Relaxed structures from a DFT study of these cases:
- a 2-atom Ni cluster on Rh(111)
- a single Ni adatom on Rh(111)
- a 3-atom Ni cluster on Rh(111)
- a 4-atom Ni cluster on Rh(111)
- a 5-atom Ni cluster on Rh(111)
- a 6-atom Ni cluster on Rh(111)

They can include metastable forms and reference structures, such as a clean host or a free molecule. Learned potentials proposed many of the starting structures, and made any amorphous part.

A slab (Ni4Rh64, net moment 2.7 μB), relaxed in PBEsol with the first 32 atoms held:
68
Lattice="10.692 0 0 5.346 9.2596 0 0 0 25.047" pbc="T T F"
Rh 1.336 0.772 1.996
Rh 4.01 0.772 1.996
Rh 6.682 0.772 1.996
Rh 9.356 0.772 1.996
Rh 2.673 3.087 1.996
Rh 5.346 3.087 1.996
Rh 8.019 3.087 1.996
Rh 10.692 3.087 1.996
Rh 4.01 5.401 1.996
Rh 6.682 5.401 1.996
Rh 9.356 5.401 1.996
Rh 12.028 5.401 1.996
Rh 5.346 7.716 1.996
Rh 8.019 7.716 1.996
Rh 10.692 7.716 1.996
Rh 13.365 7.716 1.996
Rh 2.673 1.543 4.178
Rh 5.346 1.543 4.178
Rh 8.019 1.543 4.178
Rh 10.692 1.543 4.178
Rh 4.01 3.858 4.178
Rh 6.682 3.858 4.178
Rh 9.356 3.858 4.178
Rh 12.028 3.858 4.178
Rh 5.346 6.173 4.178
Rh 8.019 6.173 4.178
Rh 10.692 6.173 4.178
Rh 13.365 6.173 4.178
Rh 6.682 8.488 4.178
Rh 9.356 8.488 4.178
Rh 12.028 8.488 4.178
Rh 14.702 8.488 4.178
Rh 8.023 0.003 6.331
Rh 10.691 0.003 6.332
Rh 4.011 2.313 6.328
Rh 6.691 2.316 6.33
Rh 9.357 2.321 6.341
Rh 12.022 2.316 6.33
Rh 2.673 4.631 6.324
Rh 5.348 4.631 6.324
Rh 8.02 4.631 6.33
Rh 10.693 4.631 6.33
Rh 6.687 6.943 6.342
Rh 9.357 6.948 6.321
Rh 12.026 6.943 6.342
Rh 14.703 6.95 6.324
Rh 8.02 9.258 6.334
Rh 10.694 9.258 6.334
Rh 9.357 5.407 8.426
Rh 1.331 0.786 8.484
Rh 4.011 0.771 8.523
Rh 6.691 0.786 8.482
Rh 9.357 0.772 8.49
Rh 2.677 3.084 8.471
Rh 5.346 3.084 8.471
Rh 8.006 3.076 8.523
Rh 10.709 3.076 8.523
Rh 4.011 5.4 8.468
Rh 6.656 5.399 8.52
Rh 12.059 5.399 8.52
Rh 5.334 7.72 8.483
Rh 7.963 7.742 8.502
Rh 10.751 7.741 8.502
Rh 13.38 7.72 8.484
Ni 9.359 4.039 10.378
Ni 8.168 6.145 10.399
Ni 10.547 6.145 10.398
Ni 9.357 8.254 10.38

A slab (Ni4Rh64, net moment 3.5 μB), relaxed in PBEsol with the first 32 atoms held:
68
Lattice="10.692 0 0 5.346 9.2596 0 0 0 25.047" pbc="T T F"
Rh 1.336 0.772 1.996
Rh 4.01 0.772 1.996
Rh 6.682 0.772 1.996
Rh 9.356 0.772 1.996
Rh 2.673 3.087 1.996
Rh 5.346 3.087 1.996
Rh 8.019 3.087 1.996
Rh 10.692 3.087 1.996
Rh 4.01 5.401 1.996
Rh 6.682 5.401 1.996
Rh 9.356 5.401 1.996
Rh 12.028 5.401 1.996
Rh 5.346 7.716 1.996
Rh 8.019 7.716 1.996
Rh 10.692 7.716 1.996
Rh 13.365 7.716 1.996
Rh 2.673 1.543 4.178
Rh 5.346 1.543 4.178
Rh 8.019 1.543 4.178
Rh 10.692 1.543 4.178
Rh 4.01 3.858 4.178
Rh 6.682 3.858 4.178
Rh 9.356 3.858 4.178
Rh 12.028 3.858 4.178
Rh 5.346 6.173 4.178
Rh 8.019 6.173 4.178
Rh 10.692 6.173 4.178
Rh 13.365 6.173 4.178
Rh 6.682 8.488 4.178
Rh 9.356 8.488 4.178
Rh 12.028 8.488 4.178
Rh 14.702 8.488 4.178
Rh 1.346 2.317 6.334
Rh 4.011 2.319 6.341
Rh 6.679 2.317 6.33
Rh 9.357 2.316 6.328
Rh 2.675 4.631 6.324
Rh 5.351 4.628 6.328
Rh 8.017 4.633 6.329
Rh 10.699 4.636 6.334
Rh 6.68 6.943 6.338
Rh 9.35 6.946 6.334
Rh 12.033 6.944 6.341
Rh 14.703 6.95 6.328
Rh 5.348 9.256 6.329
Rh 8.017 9.253 6.334
Rh 10.689 9.258 6.327
Rh 13.365 9.255 6.33
Rh 4.013 5.404 8.415
Rh 1.335 0.783 8.481
Rh 4.006 0.762 8.483
Rh 6.678 0.769 8.479
Rh 9.349 0.787 8.479
Rh 5.353 3.039 8.52
Rh 2.663 3.051 8.514
Rh 8.029 3.073 8.479
Rh 10.69 3.085 8.482
Rh 6.734 5.357 8.487
Rh 9.365 5.394 8.481
Rh 11.993 5.41 8.514
Rh 8.031 7.723 8.533
Rh 10.682 7.718 8.482
Rh 13.328 7.746 8.52
Rh 5.334 7.782 8.487
Ni 2.823 4.716 10.348
Ni 5.246 4.742 10.378
Ni 4.057 6.801 10.378
Ni 6.476 6.826 10.357

A slab (Ni4Rh64, net moment 3.7 μB), relaxed in PBEsol with the first 32 atoms held:
68
Lattice="10.692 0 0 5.346 9.2596 0 0 0 25.047" pbc="T T F"
Rh 1.336 0.772 1.996
Rh 4.01 0.772 1.996
Rh 6.682 0.772 1.996
Rh 9.356 0.772 1.996
Rh 2.673 3.087 1.996
Rh 5.346 3.087 1.996
Rh 8.019 3.087 1.996
Rh 10.692 3.087 1.996
Rh 4.01 5.401 1.996
Rh 6.682 5.401 1.996
Rh 9.356 5.401 1.996
Rh 12.028 5.401 1.996
Rh 5.346 7.716 1.996
Rh 8.019 7.716 1.996
Rh 10.692 7.716 1.996
Rh 13.365 7.716 1.996
Rh 2.673 1.543 4.178
Rh 5.346 1.543 4.178
Rh 8.019 1.543 4.178
Rh 10.692 1.543 4.178
Rh 4.01 3.858 4.178
Rh 6.682 3.858 4.178
Rh 9.356 3.858 4.178
Rh 12.028 3.858 4.178
Rh 5.346 6.173 4.178
Rh 8.019 6.173 4.178
Rh 10.692 6.173 4.178
Rh 13.365 6.173 4.178
Rh 6.682 8.488 4.178
Rh 9.356 8.488 4.178
Rh 12.028 8.488 4.178
Rh 14.702 8.488 4.178
Rh 0.005 0 6.334
Rh 2.671 -0.001 6.334
Rh 5.347 0 6.329
Rh 8.021 0 6.328
Rh 1.338 2.319 6.324
Rh 4.013 2.314 6.325
Rh 6.684 2.317 6.329
Rh 9.355 2.315 6.325
Rh 2.672 4.629 6.324
Rh 5.346 4.634 6.334
Rh 8.021 4.634 6.334
Rh 10.696 4.629 6.324
Rh 4.013 6.943 6.334
Rh 6.684 6.945 6.311
Rh 9.354 6.943 6.334
Rh 12.03 6.947 6.325
Rh 1.338 0.767 8.528
Rh 4.016 0.784 8.482
Rh 6.684 0.772 8.475
Rh 9.352 0.784 8.482
Rh 2.674 3.088 8.473
Rh 5.34 3.077 8.482
Rh 8.028 3.077 8.482
Rh 10.695 3.088 8.474
Rh 4.016 5.405 8.529
Rh 6.684 5.351 8.47
Rh 9.353 5.404 8.528
Rh 12.03 5.401 8.473
Rh 5.303 7.743 8.47
Rh 8.065 7.743 8.471
Rh 10.706 7.715 8.482
Rh 13.354 7.716 8.482
Ni 5.482 6.251 10.411
Ni 7.887 6.252 10.411
Ni 6.685 8.334 10.411
Ni 6.684 6.946 12.204

A slab (Ni4Rh64, net moment 4.1 μB), relaxed in PBEsol with the first 32 atoms held:
68
Lattice="10.692 0 0 5.346 9.2596 0 0 0 25.047" pbc="T T F"
Rh 1.336 0.772 1.996
Rh 4.01 0.772 1.996
Rh 6.682 0.772 1.996
Rh 9.356 0.772 1.996
Rh 2.673 3.087 1.996
Rh 5.346 3.087 1.996
Rh 8.019 3.087 1.996
Rh 10.692 3.087 1.996
Rh 4.01 5.401 1.996
Rh 6.682 5.401 1.996
Rh 9.356 5.401 1.996
Rh 12.028 5.401 1.996
Rh 5.346 7.716 1.996
Rh 8.019 7.716 1.996
Rh 10.692 7.716 1.996
Rh 13.365 7.716 1.996
Rh 2.673 1.543 4.178
Rh 5.346 1.543 4.178
Rh 8.019 1.543 4.178
Rh 10.692 1.543 4.178
Rh 4.01 3.858 4.178
Rh 6.682 3.858 4.178
Rh 9.356 3.858 4.178
Rh 12.028 3.858 4.178
Rh 5.346 6.173 4.178
Rh 8.019 6.173 4.178
Rh 10.692 6.173 4.178
Rh 13.365 6.173 4.178
Rh 6.682 8.488 4.178
Rh 9.356 8.488 4.178
Rh 12.028 8.488 4.178
Rh 14.702 8.488 4.178
Rh 5.347 0.001 6.325
Rh 1.343 2.312 6.325
Rh 4.014 2.316 6.333
Rh 6.681 2.316 6.333
Rh 9.352 2.313 6.325
Rh 2.676 4.631 6.321
Rh 5.347 4.631 6.33
Rh 8.019 4.631 6.32
Rh 10.693 4.637 6.325
Rh 4.011 6.945 6.33
Rh 6.684 6.945 6.33
Rh 9.354 6.948 6.333
Rh 12.032 6.948 6.333
Rh 5.347 9.258 6.321
Rh 8.022 9.257 6.333
Rh 13.365 9.257 6.333
Rh 1.339 0.784 8.477
Rh 4.013 0.771 8.481
Rh 6.682 0.771 8.481
Rh 9.356 0.784 8.477
Rh 2.665 3.08 8.477
Rh 5.348 3.069 8.534
Rh 8.03 3.08 8.477
Rh 10.694 3.087 8.471
Rh 3.966 5.376 8.459
Rh 6.729 5.376 8.458
Rh 9.368 5.397 8.476
Rh 12.02 5.397 8.477
Rh 8.036 7.726 8.534
Rh 10.694 7.719 8.481
Rh 13.351 7.726 8.533
Rh 5.348 7.77 8.458
Ni 5.347 4.783 10.388
Ni 4.143 6.869 10.388
Ni 6.55 6.868 10.389
Ni 5.345 6.172 12.185

A slab (Ni4Rh64, net moment 3.9 μB), relaxed in r2SCAN+rVV10 with the first 32 atoms held:
68
Lattice="10.7147 0 0 5.3573 9.2792 0 0 0 25.1" pbc="T T F"
Rh 1.339 0.774 2
Rh 4.019 0.774 2
Rh 6.696 0.774 2
Rh 9.376 0.774 2
Rh 2.679 3.093 2
Rh 5.357 3.093 2
Rh 8.036 3.093 2
Rh 10.715 3.093 2
Rh 4.019 5.412 2
Rh 6.696 5.412 2
Rh 9.376 5.412 2
Rh 12.054 5.412 2
Rh 5.357 7.732 2
Rh 8.036 7.732 2
Rh 10.715 7.732 2
Rh 13.393 7.732 2
Rh 2.679 1.546 4.187
Rh 5.357 1.546 4.187
Rh 8.036 1.546 4.187
Rh 10.715 1.546 4.187
Rh 4.019 3.866 4.187
Rh 6.696 3.866 4.187
Rh 9.376 3.866 4.187
Rh 12.054 3.866 4.187
Rh 5.357 6.186 4.187
Rh 8.036 6.186 4.187
Rh 10.715 6.186 4.187
Rh 13.393 6.186 4.187
Rh 6.696 8.506 4.187
Rh 9.376 8.506 4.187
Rh 12.054 8.506 4.187
Rh 14.733 8.506 4.187
Rh 2.68 0 6.347
Rh 4.018 2.321 6.345
Rh 6.7 2.319 6.345
Rh 12.052 2.319 6.344
Rh 2.681 4.639 6.341
Rh 5.354 4.64 6.34
Rh 8.033 4.641 6.336
Rh 10.718 4.641 6.336
Rh 9.376 6.965 6.327
Rh 12.049 6.951 6.349
Rh 14.732 6.963 6.345
Rh 10.714 9.277 6.349
Rh 8.037 0.002 6.352
Rh 10.713 0.003 6.352
Rh 9.375 2.332 6.364
Rh 6.702 6.952 6.353
Rh 1.335 0.786 8.511
Rh 6.703 0.786 8.512
Rh 9.375 0.779 8.519
Rh 2.681 3.093 8.501
Rh 5.354 3.092 8.501
Rh 4.017 5.415 8.502
Rh 6.669 5.407 8.546
Rh 9.373 5.417 8.453
Rh 12.078 5.409 8.547
Rh 5.348 7.736 8.511
Rh 13.399 7.736 8.511
Rh 7.989 7.761 8.532
Rh 10.755 7.762 8.54
Rh 4.019 0.777 8.551
Rh 8.013 3.089 8.56
Rh 10.739 3.086 8.554
Ni 9.395 4.045 10.44
Ni 8.175 6.142 10.462
Ni 10.582 6.145 10.483
Ni 9.383 8.226 10.461

A slab (Ni4Rh64, net moment 3.9 μB), relaxed in RPBE with the first 32 atoms held:
68
Lattice="10.9002 0 0 5.4501 9.4399 0 0 0 25.5347" pbc="T T F"
Rh 1.362 0.787 2.035
Rh 4.088 0.787 2.035
Rh 6.812 0.787 2.035
Rh 9.538 0.787 2.035
Rh 2.725 3.147 2.035
Rh 5.45 3.147 2.035
Rh 8.175 3.147 2.035
Rh 10.9 3.147 2.035
Rh 4.088 5.506 2.035
Rh 6.812 5.506 2.035
Rh 9.538 5.506 2.035
Rh 12.262 5.506 2.035
Rh 5.45 7.866 2.035
Rh 8.175 7.866 2.035
Rh 10.9 7.866 2.035
Rh 13.625 7.866 2.035
Rh 2.725 1.573 4.259
Rh 5.45 1.573 4.259
Rh 8.175 1.573 4.259
Rh 10.9 1.573 4.259
Rh 4.088 3.933 4.259
Rh 6.812 3.933 4.259
Rh 9.538 3.933 4.259
Rh 12.262 3.933 4.259
Rh 5.45 6.293 4.259
Rh 8.175 6.293 4.259
Rh 10.9 6.293 4.259
Rh 13.625 6.293 4.259
Rh 6.812 8.653 4.259
Rh 9.538 8.653 4.259
Rh 12.262 8.653 4.259
Rh 14.988 8.653 4.259
Rh 8.177 0.001 6.448
Rh 10.898 0.001 6.448
Rh 4.087 2.358 6.446
Rh 6.819 2.36 6.447
Rh 12.255 2.36 6.447
Rh 5.451 4.721 6.442
Rh 8.177 4.722 6.448
Rh 10.898 4.722 6.448
Rh 13.624 4.721 6.441
Rh 9.537 7.08 6.44
Rh 14.987 7.083 6.441
Rh 9.537 2.366 6.458
Rh 6.82 7.076 6.461
Rh 12.255 7.076 6.461
Rh 8.176 9.436 6.452
Rh 10.899 9.436 6.452
Rh 1.355 0.8 8.641
Rh 6.82 0.8 8.642
Rh 9.538 0.786 8.649
Rh 2.725 3.145 8.63
Rh 5.449 3.145 8.63
Rh 4.087 5.506 8.628
Rh 9.537 5.507 8.612
Rh 5.437 7.87 8.643
Rh 13.638 7.87 8.643
Rh 4.087 0.789 8.683
Rh 8.159 3.134 8.684
Rh 10.916 3.134 8.684
Rh 6.783 5.505 8.682
Rh 12.292 5.505 8.682
Rh 8.121 7.893 8.674
Rh 10.953 7.893 8.674
Ni 9.538 4.098 10.61
Ni 8.319 6.263 10.63
Ni 10.755 6.263 10.63
Ni 9.537 8.422 10.618

A slab (Ni4Rh64, net moment 3.6 μB), relaxed in r2SCAN+rVV10 with the first 32 atoms held:
68
Lattice="10.7147 0 0 5.3573 9.2792 0 0 0 25.1" pbc="T T F"
Rh 1.339 0.774 2
Rh 4.019 0.774 2
Rh 6.696 0.774 2
Rh 9.376 0.774 2
Rh 2.679 3.093 2
Rh 5.357 3.093 2
Rh 8.036 3.093 2
Rh 10.715 3.093 2
Rh 4.019 5.412 2
Rh 6.696 5.412 2
Rh 9.376 5.412 2
Rh 12.054 5.412 2
Rh 5.357 7.732 2
Rh 8.036 7.732 2
Rh 10.715 7.732 2
Rh 13.393 7.732 2
Rh 2.679 1.546 4.187
Rh 5.357 1.546 4.187
Rh 8.036 1.546 4.187
Rh 10.715 1.546 4.187
Rh 4.019 3.866 4.187
Rh 6.696 3.866 4.187
Rh 9.376 3.866 4.187
Rh 12.054 3.866 4.187
Rh 5.357 6.186 4.187
Rh 8.036 6.186 4.187
Rh 10.715 6.186 4.187
Rh 13.393 6.186 4.187
Rh 6.696 8.506 4.187
Rh 9.376 8.506 4.187
Rh 12.054 8.506 4.187
Rh 14.733 8.506 4.187
Rh 4.019 2.319 6.346
Rh 6.697 2.322 6.347
Rh 9.374 2.319 6.346
Rh 12.054 2.323 6.341
Rh 5.356 4.645 6.345
Rh 8.037 4.644 6.345
Rh 10.718 4.638 6.341
Rh 13.39 4.638 6.341
Rh 4.022 6.956 6.345
Rh 6.697 6.959 6.33
Rh 9.371 6.956 6.345
Rh 12.054 6.961 6.346
Rh 5.362 9.277 6.345
Rh 8.031 9.277 6.345
Rh 10.712 9.278 6.347
Rh 13.396 9.278 6.347
Rh 1.339 0.777 8.549
Rh 4.021 0.783 8.51
Rh 6.697 0.773 8.503
Rh 9.373 0.783 8.51
Rh 2.678 3.093 8.502
Rh 5.35 3.086 8.51
Rh 8.043 3.086 8.51
Rh 10.716 3.093 8.502
Rh 4.014 5.41 8.549
Rh 6.697 5.365 8.505
Rh 9.379 5.41 8.549
Rh 12.054 5.412 8.502
Rh 10.724 7.73 8.51
Rh 13.383 7.73 8.51
Rh 5.316 7.756 8.505
Rh 8.078 7.757 8.505
Ni 5.497 6.267 10.475
Ni 7.896 6.267 10.475
Ni 6.697 8.344 10.475
Ni 6.697 6.959 12.284

A slab (Ni4Rh64, net moment 4.2 μB), relaxed in RPBE with the first 32 atoms held:
68
Lattice="10.9002 0 0 5.4501 9.4399 0 0 0 25.5347" pbc="T T F"
Rh 1.362 0.787 2.035
Rh 4.088 0.787 2.035
Rh 6.812 0.787 2.035
Rh 9.538 0.787 2.035
Rh 2.725 3.147 2.035
Rh 5.45 3.147 2.035
Rh 8.175 3.147 2.035
Rh 10.9 3.147 2.035
Rh 4.088 5.506 2.035
Rh 6.812 5.506 2.035
Rh 9.538 5.506 2.035
Rh 12.262 5.506 2.035
Rh 5.45 7.866 2.035
Rh 8.175 7.866 2.035
Rh 10.9 7.866 2.035
Rh 13.625 7.866 2.035
Rh 2.725 1.573 4.259
Rh 5.45 1.573 4.259
Rh 8.175 1.573 4.259
Rh 10.9 1.573 4.259
Rh 4.088 3.933 4.259
Rh 6.812 3.933 4.259
Rh 9.538 3.933 4.259
Rh 12.262 3.933 4.259
Rh 5.45 6.293 4.259
Rh 8.175 6.293 4.259
Rh 10.9 6.293 4.259
Rh 13.625 6.293 4.259
Rh 6.812 8.653 4.259
Rh 9.538 8.653 4.259
Rh 12.262 8.653 4.259
Rh 14.988 8.653 4.259
Rh 4.088 2.359 6.443
Rh 6.812 2.361 6.446
Rh 9.536 2.359 6.443
Rh 12.262 2.363 6.444
Rh 10.902 4.718 6.444
Rh 13.622 4.718 6.444
Rh 6.812 7.08 6.425
Rh 12.262 7.081 6.443
Rh 10.898 9.439 6.446
Rh 13.626 9.439 6.446
Rh 5.45 4.725 6.452
Rh 8.175 4.725 6.452
Rh 4.092 7.077 6.452
Rh 9.533 7.077 6.452
Rh 5.454 9.437 6.452
Rh 8.17 9.437 6.452
Rh 4.092 0.798 8.641
Rh 6.813 0.786 8.635
Rh 9.533 0.798 8.641
Rh 2.725 3.147 8.634
Rh 5.442 3.136 8.641
Rh 8.183 3.137 8.641
Rh 10.9 3.146 8.634
Rh 6.812 5.459 8.633
Rh 12.263 5.506 8.634
Rh 5.409 7.89 8.633
Rh 8.216 7.89 8.633
Rh 10.913 7.865 8.641
Rh 13.613 7.865 8.641
Rh 1.363 0.78 8.693
Rh 4.094 5.51 8.693
Rh 9.532 5.51 8.693
Ni 5.597 6.378 10.652
Ni 8.028 6.378 10.652
Ni 6.812 8.484 10.652
Ni 6.813 7.08 12.516

A slab (Ni5Rh64, net moment 3.2 μB), relaxed in PBEsol with the first 32 atoms held:
69
Lattice="10.692 0 0 5.346 9.2596 0 0 0 25.047" pbc="T T F"
Rh 1.336 0.772 1.996
Rh 4.01 0.772 1.996
Rh 6.682 0.772 1.996
Rh 9.356 0.772 1.996
Rh 2.673 3.087 1.996
Rh 5.346 3.087 1.996
Rh 8.019 3.087 1.996
Rh 10.692 3.087 1.996
Rh 4.01 5.401 1.996
Rh 6.682 5.401 1.996
Rh 9.356 5.401 1.996
Rh 12.028 5.401 1.996
Rh 5.346 7.716 1.996
Rh 8.019 7.716 1.996
Rh 10.692 7.716 1.996
Rh 13.365 7.716 1.996
Rh 2.673 1.543 4.178
Rh 5.346 1.543 4.178
Rh 8.019 1.543 4.178
Rh 10.692 1.543 4.178
Rh 4.01 3.858 4.178
Rh 6.682 3.858 4.178
Rh 9.356 3.858 4.178
Rh 12.028 3.858 4.178
Rh 5.346 6.173 4.178
Rh 8.019 6.173 4.178
Rh 10.692 6.173 4.178
Rh 13.365 6.173 4.178
Rh 6.682 8.488 4.178
Rh 9.356 8.488 4.178
Rh 12.028 8.488 4.178
Rh 14.702 8.488 4.178
Rh 0.004 0.002 6.337
Rh 2.674 0.007 6.345
Rh 5.345 0.002 6.327
Rh 1.337 2.316 6.323
Rh 4.007 2.317 6.333
Rh 6.681 2.317 6.327
Rh 9.357 2.314 6.332
Rh 2.673 4.63 6.323
Rh 5.342 4.627 6.345
Rh 8.016 4.631 6.326
Rh 10.696 4.628 6.341
Rh 4.011 6.942 6.337
Rh 6.682 6.946 6.334
Rh 9.354 6.948 6.327
Rh 12.03 6.946 6.332
Rh 13.369 9.258 6.336
Rh 2.671 3.089 8.431
Rh 1.35 0.721 8.511
Rh 4.026 0.76 8.525
Rh 6.69 0.769 8.474
Rh 9.36 0.773 8.528
Rh 5.365 3.08 8.525
Rh 8.005 3.084 8.479
Rh 10.644 3.123 8.501
Rh 4.062 5.417 8.51
Rh 6.694 5.402 8.485
Rh 9.34 5.412 8.478
Rh 11.974 5.427 8.502
Rh 5.346 7.718 8.493
Rh 8.025 7.709 8.486
Rh 10.688 7.732 8.48
Rh 13.367 7.714 8.528
Ni 2.627 1.72 10.408
Ni 10.91 1.688 10.392
Ni 3.834 3.813 10.408
Ni 12.124 3.806 10.425
Ni 13.35 5.916 10.391

A slab (Ni5Rh64, net moment 4.5 μB), relaxed in PBEsol with the first 32 atoms held:
69
Lattice="10.692 0 0 5.346 9.2596 0 0 0 25.047" pbc="T T F"
Rh 1.336 0.772 1.996
Rh 4.01 0.772 1.996
Rh 6.682 0.772 1.996
Rh 9.356 0.772 1.996
Rh 2.673 3.087 1.996
Rh 5.346 3.087 1.996
Rh 8.019 3.087 1.996
Rh 10.692 3.087 1.996
Rh 4.01 5.401 1.996
Rh 6.682 5.401 1.996
Rh 9.356 5.401 1.996
Rh 12.028 5.401 1.996
Rh 5.346 7.716 1.996
Rh 8.019 7.716 1.996
Rh 10.692 7.716 1.996
Rh 13.365 7.716 1.996
Rh 2.673 1.543 4.178
Rh 5.346 1.543 4.178
Rh 8.019 1.543 4.178
Rh 10.692 1.543 4.178
Rh 4.01 3.858 4.178
Rh 6.682 3.858 4.178
Rh 9.356 3.858 4.178
Rh 12.028 3.858 4.178
Rh 5.346 6.173 4.178
Rh 8.019 6.173 4.178
Rh 10.692 6.173 4.178
Rh 13.365 6.173 4.178
Rh 6.682 8.488 4.178
Rh 9.356 8.488 4.178
Rh 12.028 8.488 4.178
Rh 14.702 8.488 4.178
Rh 2.673 0.001 6.339
Rh 5.342 -0.001 6.329
Rh 8.02 0 6.326
Rh 1.337 2.316 6.328
Rh 4.015 2.312 6.329
Rh 6.681 2.32 6.329
Rh 9.359 2.321 6.331
Rh 2.673 4.63 6.327
Rh 5.346 4.63 6.339
Rh 8.013 4.635 6.337
Rh 10.693 4.63 6.346
Rh 4.015 6.94 6.332
Rh 6.685 6.944 6.346
Rh 9.349 6.949 6.337
Rh 12.026 6.939 6.331
Rh 5.354 9.258 6.332
Rh 2.677 3.085 8.419
Rh 4.066 0.742 8.492
Rh 1.277 0.757 8.495
Rh 6.702 0.761 8.476
Rh 9.343 0.773 8.478
Rh 5.401 3.054 8.492
Rh 8.03 3.086 8.484
Rh 10.656 3.104 8.522
Rh 6.692 5.409 8.541
Rh 9.343 5.41 8.488
Rh 11.996 5.426 8.521
Rh 3.994 5.462 8.495
Rh 5.336 7.723 8.488
Rh 8.018 7.707 8.54
Rh 10.699 7.709 8.486
Rh 13.359 7.728 8.479
Ni 2.68 0.265 10.375
Ni 1.507 2.366 10.385
Ni 3.912 2.372 10.405
Ni 2.713 4.457 10.385
Ni 5.119 4.492 10.376

A slab (Ni5Rh64, net moment 4.4 μB), relaxed in PBEsol with the first 32 atoms held:
69
Lattice="10.692 0 0 5.346 9.2596 0 0 0 25.047" pbc="T T F"
Rh 1.336 0.772 1.996
Rh 4.01 0.772 1.996
Rh 6.682 0.772 1.996
Rh 9.356 0.772 1.996
Rh 2.673 3.087 1.996
Rh 5.346 3.087 1.996
Rh 8.019 3.087 1.996
Rh 10.692 3.087 1.996
Rh 4.01 5.401 1.996
Rh 6.682 5.401 1.996
Rh 9.356 5.401 1.996
Rh 12.028 5.401 1.996
Rh 5.346 7.716 1.996
Rh 8.019 7.716 1.996
Rh 10.692 7.716 1.996
Rh 13.365 7.716 1.996
Rh 2.673 1.543 4.178
Rh 5.346 1.543 4.178
Rh 8.019 1.543 4.178
Rh 10.692 1.543 4.178
Rh 4.01 3.858 4.178
Rh 6.682 3.858 4.178
Rh 9.356 3.858 4.178
Rh 12.028 3.858 4.178
Rh 5.346 6.173 4.178
Rh 8.019 6.173 4.178
Rh 10.692 6.173 4.178
Rh 13.365 6.173 4.178
Rh 6.682 8.488 4.178
Rh 9.356 8.488 4.178
Rh 12.028 8.488 4.178
Rh 14.702 8.488 4.178
Rh 5.347 0.002 6.327
Rh 1.34 2.311 6.339
Rh 4.011 2.311 6.33
Rh 6.683 2.311 6.33
Rh 9.354 2.312 6.339
Rh 2.676 4.628 6.321
Rh 5.347 4.639 6.332
Rh 8.017 4.627 6.322
Rh 10.693 4.627 6.305
Rh 6.688 6.946 6.345
Rh 9.358 6.947 6.329
Rh 12.029 6.947 6.329
Rh 14.698 6.946 6.345
Rh 5.347 9.257 6.332
Rh 8.02 9.256 6.333
Rh 13.366 9.256 6.333
Rh 9.344 5.383 8.412
Rh 12.042 5.383 8.412
Rh 1.343 0.75 8.489
Rh 4.006 0.791 8.481
Rh 6.687 0.791 8.48
Rh 9.351 0.751 8.488
Rh 10.694 3.032 8.51
Rh 2.666 3.082 8.532
Rh 5.348 3.091 8.476
Rh 8.028 3.083 8.533
Rh 4.018 5.392 8.495
Rh 6.676 5.393 8.495
Rh 5.347 7.71 8.487
Rh 8.02 7.72 8.537
Rh 13.366 7.72 8.538
Rh 10.693 7.774 8.497
Ni 9.495 4.098 10.413
Ni 11.895 4.099 10.413
Ni 9.502 6.673 10.39
Ni 11.886 6.673 10.39
Ni 10.695 5.396 11.892

A slab (Ni5Rh64, net moment 4.7 μB), relaxed in PBEsol with the first 32 atoms held:
69
Lattice="10.692 0 0 5.346 9.2596 0 0 0 25.047" pbc="T T F"
Rh 1.336 0.772 1.996
Rh 4.01 0.772 1.996
Rh 6.682 0.772 1.996
Rh 9.356 0.772 1.996
Rh 2.673 3.087 1.996
Rh 5.346 3.087 1.996
Rh 8.019 3.087 1.996
Rh 10.692 3.087 1.996
Rh 4.01 5.401 1.996
Rh 6.682 5.401 1.996
Rh 9.356 5.401 1.996
Rh 12.028 5.401 1.996
Rh 5.346 7.716 1.996
Rh 8.019 7.716 1.996
Rh 10.692 7.716 1.996
Rh 13.365 7.716 1.996
Rh 2.673 1.543 4.178
Rh 5.346 1.543 4.178
Rh 8.019 1.543 4.178
Rh 10.692 1.543 4.178
Rh 4.01 3.858 4.178
Rh 6.682 3.858 4.178
Rh 9.356 3.858 4.178
Rh 12.028 3.858 4.178
Rh 5.346 6.173 4.178
Rh 8.019 6.173 4.178
Rh 10.692 6.173 4.178
Rh 13.365 6.173 4.178
Rh 6.682 8.488 4.178
Rh 9.356 8.488 4.178
Rh 12.028 8.488 4.178
Rh 14.702 8.488 4.178
Rh 2.675 0 6.323
Rh 5.342 -0.001 6.324
Rh 8.024 -0.001 6.324
Rh 10.691 0 6.323
Rh 4.014 2.32 6.341
Rh 6.683 2.316 6.324
Rh 9.351 2.32 6.341
Rh 12.029 2.322 6.327
Rh 5.343 4.623 6.334
Rh 8.023 4.624 6.333
Rh 10.699 4.637 6.339
Rh 13.359 4.637 6.338
Rh 4.008 6.944 6.325
Rh 6.683 6.942 6.33
Rh 9.357 6.944 6.326
Rh 12.029 6.952 6.333
Rh 6.683 0.77 8.407
Rh 1.337 0.778 8.473
Rh 3.942 0.802 8.496
Rh 9.424 0.801 8.497
Rh 2.667 3.105 8.486
Rh 5.345 3.095 8.534
Rh 8.022 3.096 8.534
Rh 10.699 3.104 8.486
Rh 4.026 5.392 8.481
Rh 6.683 5.403 8.482
Rh 9.34 5.393 8.481
Rh 5.36 7.715 8.479
Rh 8.006 7.715 8.479
Rh 10.643 7.68 8.482
Rh 13.415 7.678 8.481
Rh 12.029 5.428 8.553
Ni 5.315 0.049 10.319
Ni 8.05 0.044 10.319
Ni 6.686 2.011 10.462
Ni 12.027 7.377 10.481
Ni 6.683 0.192 12.062
